Relaxed structures: LaAlSe3

In LaAlSe3, every Se atom was replaced by S or Te. Each began in the structure of LaAlSe3, and the atoms and the lattice relaxed within its symmetry.

LaAlS3 (I-4m2), held on the lattice of LaAlSe3, relaxed in PBEsol (VASP):
{"group": "I-4m2", "cell": {"a": 4.121, "c": 17.109}, "sites": [["Al", "2b", 0, 0, 0.5], ["La", "2d", 0, 0.5, 0.75], ["S", "2c", 0, 0.5, 0.25], ["S", "4f", 0, 0.5, 0.5728]]}
